Relaxed structures from a DFT study of the reaction O-H* + SiMe3(NEt2) → O-SiMe3* + HNEt2 (first ligand exchange) on hydroxylated α-Al2O3(0001), with 15.3 bridging OH per nm²

They can include metastable forms and reference structures, such as a clean host or a free molecule. Learned potentials proposed many of the starting structures, and made any amorphous part.

A slab (Al49C3H29O84Si), relaxed in r2SCAN+rVV10 with the first 35 atoms held:
166
Lattice="12.5758 0 0 -6.2879 10.891 0 0 0 25" pbc="T T F"
Al 0.001 0 6
Al 8.085 1.556 6
Al 3.594 3.112 6
Al -0.897 4.668 6
Al 7.187 6.224 6
Al 2.696 7.78 6
Al -1.796 9.335 6
O 11.002 0.59 6.137
O 1.299 1.069 6.137
O 3.871 1.453 6.137
O 6.511 2.146 6.137
O 9.383 2.625 6.137
O -0.621 3.009 6.137
O 2.019 3.702 6.137
O 4.892 4.181 6.137
O 7.464 4.565 6.137
O -2.472 5.258 6.137
O 0.401 5.737 6.137
O 2.972 6.121 6.137
O 5.612 6.814 6.137
O -4.091 7.293 6.137
O -1.519 7.677 6.137
O 1.121 8.369 6.137
O 3.994 8.848 6.137
O 6.565 9.233 6.137
O -3.37 9.925 6.137
O -0.498 10.404 6.137
O 2.074 10.789 6.137
Al 5.391 1.038 7.002
Al 0.899 2.594 7.002
Al 8.984 4.149 7.002
Al 4.492 5.705 7.002
Al 0.001 7.261 7.002
Al -4.491 8.817 7.002
Al 3.594 10.373 7.002
Al 2.696 0.519 7.278
Al 10.78 2.075 7.28
Al 6.289 3.631 7.28
Al 1.798 5.188 7.283
Al -2.693 6.742 7.28
Al 5.389 8.3 7.282
Al 0.901 9.854 7.28
O 4.278 0.063 8.277
O 6.79 0.561 8.276
O 9.598 0.936 8.277
O -0.214 1.622 8.277
O 2.299 2.114 8.273
O 5.106 2.489 8.278
O 7.867 3.18 8.282
O 10.38 3.672 8.276
O 0.617 4.047 8.279
O 3.376 4.736 8.284
O 5.889 5.226 8.277
O 8.697 5.6 8.28
O -1.11 6.286 8.282
O 1.405 6.782 8.286
O 4.201 7.152 8.291
O 6.969 7.845 8.277
O -3.09 8.337 8.274
O -0.277 8.709 8.279
O 2.475 9.403 8.282
O 4.992 9.895 8.275
O -4.772 10.269 8.276
Al 3.592 3.11 9.143
Al -0.896 4.663 9.148
Al 7.182 6.225 9.145
Al -1.789 9.33 9.144
Al 0.002 0 9.151
Al 8.088 1.556 9.151
Al 2.694 7.788 9.172
Al 5.393 1.032 9.606
Al 0.896 2.593 9.61
Al 8.979 4.154 9.61
Al 4.482 5.708 9.616
Al 0.008 7.255 9.616
Al -4.491 8.82 9.604
Al 3.592 10.376 9.613
O -0.63 3.235 10.448
O 6.569 9.467 10.449
O 8.361 0.128 10.461
O 11.188 0.487 10.461
O 1.117 0.965 10.464
O 3.871 1.662 10.457
O 6.693 2.036 10.464
O 9.192 2.528 10.468
O 2.21 3.577 10.46
O 4.703 4.074 10.468
O 7.456 4.795 10.471
O -2.287 5.148 10.465
O 0.228 5.639 10.488
O 2.961 6.325 10.514
O 5.797 6.706 10.463
O 8.305 7.187 10.453
O -1.518 7.894 10.456
O 1.312 8.236 10.489
O 3.801 8.742 10.457
O -3.18 9.807 10.46
O -0.674 10.295 10.457
Al 2.697 0.496 11.383
Al 10.779 2.08 11.384
Al 6.283 3.633 11.373
Al 1.809 5.164 11.424
Al -2.693 6.74 11.38
Al 5.396 8.334 11.378
Al 0.919 9.847 11.382
Al -0.015 0.035 11.728
Al 8.057 1.587 11.726
Al 3.566 3.079 11.704
Al -0.915 4.691 11.715
Al 7.175 6.267 11.705
Al -1.805 9.349 11.708
Al 2.697 7.765 11.77
O 0.631 4.195 12.519
O -0.265 8.871 12.547
O 6.94 0.443 12.61
H 4.84 0.579 12.638
O 9.599 1.123 12.567
O -0.419 1.559 12.621
O 2.446 1.966 12.608
H 0.331 2.177 12.629
O 5.122 2.658 12.551
O 7.641 3.124 12.622
O -2.04 3.569 12.608
H 8.398 3.734 12.648
O 3.162 4.569 12.643
O 5.989 5.171 12.62
O 8.697 5.768 12.567
O -1.317 6.214 12.625
H -0.596 6.865 12.619
O 4.274 7.457 12.59
O 6.788 7.788 12.598
O -2.935 8.221 12.598
H 7.536 8.407 12.631
O 2.292 9.325 12.607
O 5.127 9.819 12.574
H 3.065 9.916 12.629
O -4.763 10.422 12.557
O -2.207 10.863 12.622
H 3.977 5.082 12.67
O 1.656 6.658 12.819
H 4.686 6.653 12.913
H 7.333 0.16 13.439
H 2.84 1.681 13.435
H -1.653 3.277 13.437
H 0.812 4.341 13.446
H 6.38 4.878 13.449
H -2.556 7.947 13.437
H 5.376 9.448 13.422
H 9.78 1.349 13.478
H 5.307 2.84 13.472
H 8.855 6.046 13.469
H -0.128 9.142 13.455
H -4.599 10.653 13.47
Si 1.707 6.635 14.475
H 3.998 5.732 14.916
H 1.273 9.058 14.882
H -0.253 5.107 14.958
H 3.982 7.495 15.063
H -0.226 8.105 15.121
H 1.285 4.214 15.169
C 0.792 5.187 15.27
C 3.41 6.588 15.254
C 0.859 8.12 15.257
H 0.786 5.405 16.342
H 3.277 6.486 16.336
H 1.041 8.087 16.335

A slab (Al49C3H29O84Si), relaxed in r2SCAN+rVV10 with the first 35 atoms held:
166
Lattice="12.5758 0 0 -6.2879 10.891 0 0 0 25" pbc="T T F"
Al 0.001 0 6
Al 8.085 1.556 6
Al 3.594 3.112 6
Al -0.897 4.668 6
Al 7.187 6.224 6
Al 2.696 7.78 6
Al -1.796 9.335 6
O 11.002 0.59 6.137
O 1.299 1.069 6.137
O 3.871 1.453 6.137
O 6.511 2.146 6.137
O 9.383 2.625 6.137
O -0.621 3.009 6.137
O 2.019 3.702 6.137
O 4.892 4.181 6.137
O 7.464 4.565 6.137
O -2.472 5.258 6.137
O 0.401 5.737 6.137
O 2.972 6.121 6.137
O 5.612 6.814 6.137
O -4.091 7.293 6.137
O -1.519 7.677 6.137
O 1.121 8.369 6.137
O 3.994 8.848 6.137
O 6.565 9.233 6.137
O -3.37 9.925 6.137
O -0.498 10.404 6.137
O 2.074 10.789 6.137
Al 5.391 1.038 7.002
Al 0.899 2.594 7.002
Al 8.984 4.149 7.002
Al 4.492 5.705 7.002
Al 0.001 7.261 7.002
Al -4.491 8.817 7.002
Al 3.594 10.373 7.002
Al 2.696 0.518 7.278
Al 10.78 2.075 7.28
Al 6.288 3.631 7.279
Al 1.797 5.189 7.283
Al -2.694 6.742 7.28
Al 5.388 8.3 7.283
Al 0.9 9.854 7.281
O 4.278 0.062 8.278
O 6.789 0.561 8.276
O 9.599 0.936 8.275
O -0.214 1.623 8.28
O 2.298 2.114 8.273
O 5.105 2.488 8.275
O 7.867 3.18 8.282
O 10.381 3.671 8.276
O 0.615 4.046 8.279
O 3.374 4.737 8.283
O 5.888 5.227 8.277
O 8.697 5.6 8.278
O -1.109 6.286 8.284
O 1.404 6.781 8.287
O 4.202 7.152 8.29
O 6.968 7.846 8.278
O -3.09 8.337 8.274
O -0.278 8.71 8.278
O 2.476 9.402 8.283
O 4.992 9.896 8.276
O -4.773 10.269 8.276
Al 8.089 1.555 9.149
Al 3.591 3.111 9.14
Al 7.182 6.225 9.144
Al -1.789 9.329 9.146
Al 0.001 0 9.153
Al -0.897 4.662 9.15
Al 2.694 7.787 9.173
Al 5.392 1.032 9.605
Al 0.896 2.593 9.611
Al 8.978 4.153 9.608
Al 4.482 5.71 9.615
Al 0.01 7.254 9.617
Al -4.493 8.822 9.605
Al 3.594 10.376 9.614
O 8.303 7.187 10.45
O 8.361 0.134 10.453
O 11.188 0.489 10.463
O 1.117 0.965 10.465
O 3.868 1.661 10.454
O 6.692 2.036 10.463
O 9.193 2.529 10.467
O -0.622 3.237 10.462
O 2.201 3.578 10.462
O 4.706 4.07 10.454
O 7.454 4.796 10.468
O -2.287 5.145 10.458
O 0.233 5.635 10.494
O 2.964 6.333 10.513
O 5.792 6.707 10.471
O -1.514 7.899 10.458
O 1.308 8.238 10.487
O 3.807 8.741 10.458
O 6.568 9.467 10.453
O -3.179 9.806 10.461
O -0.674 10.295 10.463
Al 2.696 0.496 11.384
Al 10.779 2.081 11.387
Al 6.281 3.632 11.368
Al 1.813 5.174 11.432
Al -2.696 6.74 11.37
Al 5.396 8.334 11.39
Al 0.919 9.85 11.376
Al -0.015 0.035 11.73
Al 8.056 1.59 11.723
Al 3.566 3.077 11.693
Al -0.915 4.692 11.719
Al 7.174 6.266 11.706
Al -1.805 9.347 11.713
Al 2.704 7.773 11.771
O 5.119 2.659 12.548
O 6.943 0.446 12.613
H 4.836 0.585 12.64
O 9.598 1.125 12.566
O -0.419 1.559 12.625
O 2.445 1.971 12.606
H 0.335 2.172 12.64
O 7.639 3.127 12.618
O -2.042 3.57 12.608
H 8.394 3.74 12.643
O 0.627 4.226 12.576
O 3.175 4.58 12.592
H 3.992 5.085 12.64
O 5.985 5.171 12.618
O 8.695 5.764 12.562
O -1.335 6.219 12.59
H -0.612 6.866 12.624
O 4.269 7.463 12.632
O 6.79 7.787 12.599
O -2.942 8.223 12.595
H 7.54 8.403 12.632
O -0.266 8.874 12.581
O 2.293 9.347 12.566
O 5.129 9.82 12.577
H 3.059 9.944 12.603
O -4.762 10.425 12.559
O -2.207 10.865 12.623
O 1.665 6.681 12.818
H 4.683 6.642 12.908
H 7.365 0.157 13.427
H 2.836 1.69 13.436
H -1.661 3.277 13.44
H 6.374 4.872 13.446
H -2.573 7.943 13.435
H 5.373 9.455 13.43
H 9.777 1.341 13.48
H 5.292 2.852 13.468
H 0.808 4.388 13.501
H 8.866 6.032 13.464
H -0.149 9.215 13.469
H -4.597 10.651 13.473
Si 1.682 6.713 14.478
H -0.53 5.541 14.942
H 3.299 8.566 14.886
H 2.449 4.355 15.018
H 3.791 5.486 15.03
H -0.712 7.282 14.971
H 1.651 9.156 15.066
C -0.028 6.468 15.223
C 2.305 8.303 15.248
C 2.734 5.375 15.281
H 0.101 6.469 16.31
H 2.356 8.139 16.329
H 2.634 5.492 16.364

A slab (Al49C3H29O84Si), relaxed in r2SCAN+rVV10 with the first 35 atoms held:
166
Lattice="12.5758 0 0 -6.2879 10.891 0 0 0 25" pbc="T T F"
Al 0.001 0 6
Al 8.085 1.556 6
Al 3.594 3.112 6
Al -0.897 4.668 6
Al 7.187 6.224 6
Al 2.696 7.78 6
Al -1.796 9.335 6
O 11.002 0.59 6.137
O 1.299 1.069 6.137
O 3.871 1.453 6.137
O 6.511 2.146 6.137
O 9.383 2.625 6.137
O -0.621 3.009 6.137
O 2.019 3.702 6.137
O 4.892 4.181 6.137
O 7.464 4.565 6.137
O -2.472 5.258 6.137
O 0.401 5.737 6.137
O 2.972 6.121 6.137
O 5.612 6.814 6.137
O -4.091 7.293 6.137
O -1.519 7.677 6.137
O 1.121 8.369 6.137
O 3.994 8.848 6.137
O 6.565 9.233 6.137
O -3.37 9.925 6.137
O -0.498 10.404 6.137
O 2.074 10.788 6.137
Al 5.39 1.038 7.002
Al 0.899 2.594 7.002
Al 8.984 4.149 7.002
Al 4.492 5.705 7.002
Al 0.001 7.261 7.002
Al -4.49 8.817 7.002
Al 3.594 10.373 7.002
Al 2.695 0.519 7.279
Al 10.78 2.075 7.28
Al 6.289 3.631 7.28
Al 1.798 5.188 7.283
Al -2.694 6.742 7.281
Al 5.39 8.298 7.282
Al 0.899 9.854 7.28
O 4.276 0.065 8.277
O 6.79 0.56 8.276
O 9.598 0.933 8.278
O -0.215 1.622 8.278
O 2.298 2.115 8.275
O 5.106 2.489 8.278
O 7.869 3.177 8.28
O 10.381 3.672 8.276
O 0.617 4.048 8.28
O 3.376 4.736 8.285
O 5.89 5.225 8.274
O 8.7 5.601 8.278
O -1.111 6.287 8.283
O 1.401 6.784 8.285
O 4.202 7.153 8.289
O 6.971 7.845 8.277
O -3.091 8.338 8.275
O -0.28 8.711 8.28
O 2.475 9.401 8.283
O 4.992 9.894 8.277
O -4.774 10.269 8.277
Al 0.002 0 9.149
Al 3.594 3.111 9.149
Al -0.896 4.664 9.149
Al 7.185 6.221 9.148
Al -1.792 9.334 9.144
Al 8.087 1.555 9.15
Al 2.692 7.783 9.166
Al 5.391 1.038 9.608
Al 0.899 2.596 9.611
Al 8.982 4.151 9.61
Al 4.483 5.706 9.618
Al 0.001 7.259 9.615
Al -4.492 8.818 9.607
Al 3.591 10.372 9.611
O -0.628 3.235 10.45
O 8.362 0.121 10.463
O 11.187 0.479 10.465
O 1.113 0.966 10.465
O 3.873 1.672 10.461
O 6.697 2.033 10.467
O 9.198 2.522 10.465
O 2.213 3.584 10.462
O 4.711 4.075 10.464
O 7.465 4.788 10.463
O -2.285 5.148 10.466
O 0.225 5.643 10.488
O 2.95 6.338 10.5
O 5.804 6.699 10.453
O 8.299 7.189 10.461
O -1.524 7.898 10.457
O 1.304 8.246 10.49
O 3.8 8.741 10.46
O 6.565 9.459 10.456
O -3.186 9.814 10.462
O -0.681 10.3 10.457
Al 2.695 0.516 11.383
Al 10.783 2.077 11.381
Al 6.294 3.63 11.384
Al 1.808 5.168 11.417
Al -2.698 6.742 11.381
Al 5.394 8.302 11.368
Al 0.904 9.852 11.384
Al 12.553 0.02 11.722
Al 8.065 1.576 11.722
Al 3.582 3.119 11.714
Al -0.917 4.693 11.717
Al 7.163 6.246 11.718
Al -1.82 9.357 11.707
Al 2.674 7.781 11.758
O 0.631 4.202 12.515
O 4.257 7.32 12.505
O -0.279 8.881 12.545
O 6.942 0.44 12.609
H 4.825 0.597 12.644
O 9.609 1.106 12.566
O -0.419 1.546 12.622
O 2.453 1.996 12.612
H 0.339 2.154 12.628
O 5.123 2.649 12.564
O 7.666 3.098 12.627
O -2.035 3.562 12.611
H 8.421 3.711 12.648
O 3.181 4.629 12.625
O 6.045 5.111 12.616
H 3.922 5.257 12.644
O 8.706 5.769 12.565
O -1.319 6.217 12.628
H -0.597 6.867 12.615
O 6.769 7.77 12.618
O -2.944 8.226 12.6
H 7.524 8.382 12.643
O 2.283 9.323 12.632
O 5.138 9.782 12.599
H 3.045 9.927 12.646
O -4.767 10.435 12.563
O -2.216 10.873 12.623
O 1.627 6.683 12.819
H 7.336 0.158 13.438
H 2.859 1.699 13.431
H -1.637 3.266 13.434
H 0.831 4.323 13.441
H 6.463 4.815 13.428
H 4.484 7.429 13.425
H -2.562 7.951 13.437
H -0.158 9.168 13.449
H 5.512 9.478 13.429
H 9.776 1.361 13.472
H 5.283 2.913 13.469
H 8.869 6.033 13.47
H -4.603 10.687 13.471
Si 1.655 6.671 14.468
H 4.082 6.158 14.928
H -0.449 7.931 15.029
H 0.974 9.017 14.997
H 1.573 4.205 15.089
H -0.07 4.917 15.052
H 3.743 7.902 15.127
C 0.982 5.107 15.28
C 3.346 6.892 15.264
C 0.614 8.02 15.263
H 3.221 6.756 16.343
H 0.712 7.924 16.348
H 1.039 5.285 16.358

A slab (Al49C3H29O84Si), relaxed in r2SCAN+rVV10 with the first 35 atoms held:
166
Lattice="12.5758 0 0 -6.2879 10.891 0 0 0 25" pbc="T T F"
Al 0.001 0 6
Al 8.085 1.556 6
Al 3.594 3.112 6
Al -0.897 4.668 6
Al 7.187 6.224 6
Al 2.696 7.78 6
Al -1.796 9.335 6
O 11.002 0.59 6.137
O 1.299 1.069 6.137
O 3.871 1.453 6.137
O 6.511 2.146 6.137
O 9.383 2.625 6.137
O -0.621 3.009 6.137
O 2.019 3.702 6.137
O 4.892 4.181 6.137
O 7.464 4.565 6.137
O -2.472 5.258 6.137
O 0.401 5.737 6.137
O 2.972 6.121 6.137
O 5.612 6.814 6.137
O -4.091 7.293 6.137
O -1.519 7.677 6.137
O 1.121 8.369 6.137
O 3.994 8.848 6.137
O 6.565 9.233 6.137
O -3.37 9.925 6.137
O -0.498 10.404 6.137
O 2.074 10.788 6.137
Al 5.39 1.038 7.002
Al 0.899 2.594 7.002
Al 8.984 4.149 7.002
Al 4.492 5.705 7.002
Al 0.001 7.261 7.002
Al -4.49 8.817 7.002
Al 3.594 10.373 7.002
Al 2.696 0.519 7.279
Al 10.78 2.074 7.279
Al 6.288 3.633 7.281
Al 1.798 5.188 7.283
Al -2.695 6.742 7.28
Al 5.39 8.298 7.284
Al 0.898 9.855 7.281
O 4.275 0.066 8.275
O 6.789 0.562 8.277
O 9.597 0.932 8.278
O -0.213 1.618 8.279
O 2.3 2.113 8.275
O 5.106 2.49 8.278
O 7.87 3.179 8.279
O 10.384 3.669 8.272
O 0.618 4.046 8.28
O 3.373 4.74 8.287
O 5.889 5.228 8.272
O 8.702 5.601 8.277
O -1.11 6.285 8.282
O 1.399 6.786 8.288
O 4.199 7.155 8.29
O 6.973 7.844 8.278
O -3.088 8.336 8.276
O -0.282 8.711 8.283
O 2.472 9.403 8.286
O 4.991 9.893 8.276
O -4.772 10.266 8.277
Al 8.085 1.559 9.148
Al -0.896 4.66 9.143
Al -1.796 9.339 9.148
Al -6.284 10.884 9.149
Al 3.596 3.113 9.155
Al 7.185 6.22 9.151
Al 2.691 7.788 9.169
Al 5.391 1.046 9.608
Al 0.906 2.582 9.608
Al 8.98 4.151 9.606
Al 4.481 5.713 9.621
Al 0.002 7.258 9.612
Al -4.49 8.812 9.61
Al 3.589 10.376 9.611
O -0.62 3.222 10.45
O 8.355 0.138 10.464
O 11.19 0.472 10.464
O 1.121 0.957 10.467
O 3.878 1.666 10.467
O 6.696 2.05 10.468
O 9.209 2.521 10.456
O 2.215 3.569 10.457
O 4.705 4.08 10.457
O 7.468 4.799 10.455
O -2.28 5.134 10.461
O 0.227 5.637 10.489
O 2.939 6.351 10.504
O 5.802 6.708 10.453
O 8.306 7.186 10.467
O -1.519 7.879 10.465
O 1.293 8.256 10.5
O 3.796 8.746 10.461
O 6.566 9.454 10.456
O -3.181 9.799 10.463
O -0.692 10.305 10.457
Al 2.712 0.505 11.387
Al 10.789 2.058 11.382
Al 6.293 3.667 11.394
Al 1.815 5.145 11.378
Al -2.692 6.719 11.387
Al 5.389 8.3 11.374
Al 0.892 9.892 11.374
Al 12.566 0.011 11.722
Al 8.081 1.612 11.716
Al 3.612 3.112 11.734
Al -0.918 4.647 11.706
Al 7.172 6.257 11.729
Al -1.811 9.307 11.715
Al 2.664 7.81 11.764
O 0.643 4.221 12.522
O 4.234 7.334 12.518
O 6.875 0.54 12.597
O 9.603 1.094 12.562
O -0.41 1.535 12.621
O 2.478 1.989 12.618
H 0.35 2.14 12.634
O 5.146 2.785 12.632
O 7.686 3.131 12.603
O -2.034 3.53 12.604
H 8.424 3.761 12.637
O 3.172 4.66 12.586
O 6.023 5.152 12.578
H 3.928 5.269 12.622
O 8.714 5.755 12.562
O -1.324 6.152 12.639
H -0.5 6.651 12.625
O 6.769 7.779 12.621
O -2.922 8.185 12.609
H 7.513 8.404 12.644
O -0.257 9.031 12.601
O 2.272 9.378 12.606
O 5.141 9.784 12.599
H 3.031 9.986 12.625
O -4.756 10.425 12.563
O -2.234 10.82 12.63
H 4.897 0.394 12.685
H 5.576 1.955 12.86
O 1.554 6.781 12.865
H 0.161 8.216 12.882
H 7.157 0.156 13.433
H -1.653 3.252 13.44
H 0.86 4.331 13.446
H 6.257 4.781 13.431
H 4.452 7.459 13.438
H 5.503 9.484 13.435
H 9.763 1.34 13.473
H 2.872 1.723 13.454
H 8.87 5.999 13.473
H -2.551 7.955 13.464
H -4.585 10.668 13.472
Si 1.626 6.726 14.528
H 2.175 4.289 14.887
H 3.428 8.423 14.909
H -0.755 7.326 14.962
H 0.261 8.769 15.075
H 0.448 4.601 15.249
H 4.062 6.767 15.17
C 1.463 5.012 15.29
C 3.196 7.425 15.287
C 0.218 7.701 15.29
H 1.689 5.131 16.354
H 3.021 7.518 16.363
H 0.27 7.567 16.374
